Relaxed structures: Sb(0001) on SiO2(001) (α-cristobalite structure)

The metal film is strained to fit the substrate, and the learned potential PET-MAD placed it. DFT then relaxed the substrate's upper half and the film's two nearest planes, with the rest of the film rigid.

The substrate's slab alone (64 O and 32 Si atoms), relaxed in r2SCAN+rVV10:
96
Lattice="4.8969 4.8969 0 -9.7939 9.7939 0 0 0 34.9645" pbc="T T F"
O 1.147 1.602 5.5
O -3.75 6.499 5.5
O 1.147 6.499 5.5
O -3.75 11.396 5.5
Si 1.541 2.886 6.191
Si -3.356 7.783 6.191
Si 1.541 7.783 6.191
Si -3.356 12.68 6.191
O -1.885 3.51 6.319
O 3.012 3.511 6.319
O -6.782 8.407 6.319
O -1.885 8.407 6.319
O 0.602 3.776 7.143
O -4.295 8.673 7.143
O 0.602 8.673 7.143
O -4.295 13.57 7.143
Si -0.948 3.969 7.555
Si 3.949 3.969 7.555
Si -5.845 8.866 7.555
Si -0.948 8.866 7.555
O -1.179 5.502 7.981
O 3.718 5.502 7.981
O -6.076 10.399 7.981
O -1.179 10.399 7.981
O -1.294 3.058 8.854
O -6.191 7.955 8.854
O -1.294 7.955 8.854
O -6.191 12.852 8.854
Si -1.528 6.412 9.265
Si 3.369 6.412 9.265
Si -6.425 11.309 9.265
Si -1.528 11.309 9.265
O -3.078 6.21 9.672
O 1.819 6.21 9.672
O -7.975 11.107 9.672
O -3.078 11.107 9.672
O -0.628 1.137 10.552
O -5.525 6.034 10.552
O -0.628 6.034 10.552
O -5.525 10.931 10.552
Si 0.919 0.921 10.955
Si -3.978 5.818 10.955
Si 0.919 5.818 10.955
Si -3.978 10.715 10.955
O -3.75 4.272 11.356
O 1.147 4.272 11.356
O -8.647 9.169 11.356
O -3.75 9.169 11.356
O 1.317 1.838 12.233
O -3.579 6.735 12.233
O 1.259 6.706 12.254
O -3.637 11.602 12.254
Si 1.526 8.251 12.617
Si -3.37 13.147 12.615
Si 1.533 3.382 12.661
Si -3.364 8.279 12.661
O -1.8 3.52 12.933
O -6.694 8.416 12.927
O 3.056 3.644 13.142
O -1.842 8.542 13.144
O 0.593 3.742 13.94
O -4.304 8.636 13.941
O 0.669 8.681 13.908
O -4.225 13.575 13.907
Si -0.986 3.932 14.255
Si -5.883 8.829 14.251
Si -0.857 8.864 14.398
Si -5.751 13.759 14.395
O -1.248 5.486 14.61
O -6.143 10.384 14.599
O 3.832 5.477 14.905
O -1.069 10.375 14.91
O -1.436 3.057 15.533
O -6.34 7.957 15.528
O -1.118 7.878 15.644
O -6.014 12.774 15.642
Si -1.562 6.357 15.945
Si -6.461 11.252 15.934
Si -1.397 1.559 16.146
Si -6.301 6.462 16.147
O -7.99 11.187 16.337
O -3.09 6.293 16.354
O 1.979 6.06 16.647
O -2.924 10.963 16.65
Si 0.851 5.088 17.128
O -0.577 5.732 17.114
Si -4.05 9.988 17.127
O -5.481 10.622 17.102
O -0.472 1.49 17.427
O -5.375 6.399 17.428
O 1.081 3.613 17.464
O -3.811 8.516 17.478
Si 1.095 1.897 17.773
Si -3.808 6.8 17.784
O -3.133 6.431 19.089
O -8.01 11.33 19.071

The strained film alone (36 Sb atoms), relaxed in r2SCAN+rVV10:
36
Lattice="4.8969 4.8969 0 -9.7939 9.7939 0 0 0 34.9645" pbc="T T F"
Sb -1.546 4.363 20.133
Sb -4.814 7.604 20.136
Sb -0.732 8.438 20.141
Sb -3.995 11.702 20.144
Sb 2.552 5.17 20.154
Sb -8.06 10.873 20.162
Sb 0.821 3.469 21.65
Sb -2.441 6.728 21.646
Sb 1.65 7.546 21.649
Sb -5.678 9.974 21.663
Sb -1.627 10.806 21.655
Sb -4.885 14.073 21.668
Sb -0.979 1.654 24.074
Sb -4.244 4.919 24.074
Sb -0.163 5.735 24.074
Sb -7.508 8.184 24.074
Sb -3.428 9 24.074
Sb -6.692 12.264 24.074
Sb -1.795 4.103 25.585
Sb 2.285 4.919 25.585
Sb -5.06 7.368 25.585
Sb -0.979 8.184 25.585
Sb -8.325 10.632 25.585
Sb -4.244 11.448 25.585
Sb 0.653 3.287 27.856
Sb -2.612 6.551 27.856
Sb 1.469 7.368 27.856
Sb -5.876 9.816 27.856
Sb -1.795 10.632 27.856
Sb -5.06 13.897 27.856
Sb -0.979 1.654 29.366
Sb -4.244 4.919 29.366
Sb -0.163 5.735 29.366
Sb -7.508 8.184 29.366
Sb -3.428 9 29.366
Sb -6.692 12.264 29.366

The substrate's slab alone (64 O and 32 Si atoms), relaxed in r2SCAN+rVV10:
96
Lattice="4.8969 4.8969 0 -9.7939 9.7939 0 0 0 34.9645" pbc="T T F"
O 1.147 1.602 5.5
O -3.75 6.499 5.5
O 1.147 6.499 5.5
O -3.75 11.396 5.5
Si 1.541 2.886 6.191
Si -3.356 7.783 6.191
Si 1.541 7.783 6.191
Si -3.356 12.68 6.191
O -1.885 3.51 6.319
O 3.012 3.511 6.319
O -6.782 8.407 6.319
O -1.885 8.407 6.319
O 0.602 3.776 7.143
O -4.295 8.673 7.143
O 0.602 8.673 7.143
O -4.295 13.57 7.143
Si -0.948 3.969 7.555
Si 3.949 3.969 7.555
Si -5.845 8.866 7.555
Si -0.948 8.866 7.555
O -1.179 5.502 7.981
O 3.718 5.502 7.981
O -6.076 10.399 7.981
O -1.179 10.399 7.981
O -1.294 3.058 8.854
O -6.191 7.955 8.854
O -1.294 7.955 8.854
O -6.191 12.852 8.854
Si -1.528 6.412 9.265
Si 3.369 6.412 9.265
Si -6.425 11.309 9.265
Si -1.528 11.309 9.265
O -3.078 6.21 9.672
O 1.819 6.21 9.672
O -7.975 11.107 9.672
O -3.078 11.107 9.672
O -0.628 1.137 10.552
O -5.525 6.034 10.552
O -0.628 6.034 10.552
O -5.525 10.931 10.552
Si 0.919 0.921 10.955
Si -3.978 5.818 10.955
Si 0.919 5.818 10.955
Si -3.978 10.715 10.955
O -3.75 4.272 11.356
O 1.147 4.272 11.356
O -8.647 9.169 11.356
O -3.75 9.169 11.356
O 1.302 1.824 12.239
O -3.595 6.721 12.239
O 1.301 6.721 12.239
O -3.595 11.618 12.239
Si -3.368 3.37 12.64
Si 1.529 3.37 12.64
Si -8.265 8.267 12.64
Si -3.368 8.267 12.64
O -1.821 3.586 13.044
O 3.076 3.586 13.044
O -6.718 8.483 13.044
O -1.821 8.483 13.044
O 0.629 3.761 13.924
O -4.268 8.658 13.924
O 0.629 8.658 13.924
O -4.268 13.555 13.924
Si -0.922 3.964 14.33
Si -5.819 8.861 14.33
Si -0.922 8.861 14.33
Si -5.819 13.758 14.33
O -1.157 5.508 14.741
O 3.74 5.508 14.741
O -6.054 10.405 14.741
O -1.157 10.405 14.741
O -1.27 3.055 15.615
O -6.167 7.952 15.615
O -1.27 7.952 15.615
O -6.167 12.848 15.615
Si -1.501 1.52 16.041
Si -6.398 6.417 16.041
Si -1.501 6.417 16.041
Si -6.398 11.314 16.041
O -3.049 6.224 16.454
O 1.848 6.224 16.454
O -7.946 11.121 16.454
O -3.049 11.121 16.454
O -0.563 1.06 17.274
O -5.46 5.957 17.274
O -0.563 5.957 17.274
O -5.46 10.854 17.274
Si -3.99 5.33 17.401
Si 0.907 5.33 17.401
Si -8.887 10.227 17.401
Si -3.99 10.227 17.401
O -3.598 4.039 18.086
O 1.299 4.039 18.086
O -8.495 8.936 18.086
O -3.598 8.936 18.086

The strained film alone (36 Sb atoms), relaxed in r2SCAN+rVV10:
36
Lattice="4.8969 4.8969 0 -9.7939 9.7939 0 0 0 34.9645" pbc="T T F"
Sb -0.62 0.933 20.121
Sb -3.885 4.197 20.121
Sb 0.196 5.013 20.121
Sb -7.15 7.462 20.121
Sb -3.069 8.278 20.121
Sb -6.334 11.543 20.121
Sb -1.511 3.305 21.631
Sb 2.57 4.121 21.631
Sb -4.776 6.569 21.631
Sb -0.695 7.385 21.631
Sb -8.04 9.834 21.631
Sb -3.96 10.65 21.631
Sb 0.756 2.312 24.1
Sb -2.508 5.577 24.1
Sb 1.572 6.393 24.1
Sb -5.773 8.841 24.1
Sb -1.692 9.657 24.1
Sb -4.957 12.922 24.1
Sb -0.06 4.76 25.611
Sb 4.021 5.577 25.611
Sb -3.325 8.025 25.611
Sb 0.756 8.841 25.611
Sb -6.589 11.29 25.611
Sb -2.508 12.106 25.611
Sb -1.692 3.128 27.882
Sb 2.388 3.944 27.882
Sb -4.957 6.393 27.882
Sb -0.876 7.209 27.882
Sb -8.222 9.657 27.882
Sb -4.141 10.473 27.882
Sb 0.756 2.312 29.392
Sb -2.508 5.577 29.392
Sb 1.572 6.393 29.392
Sb -5.773 8.841 29.392
Sb -1.692 9.657 29.392
Sb -4.957 12.922 29.392
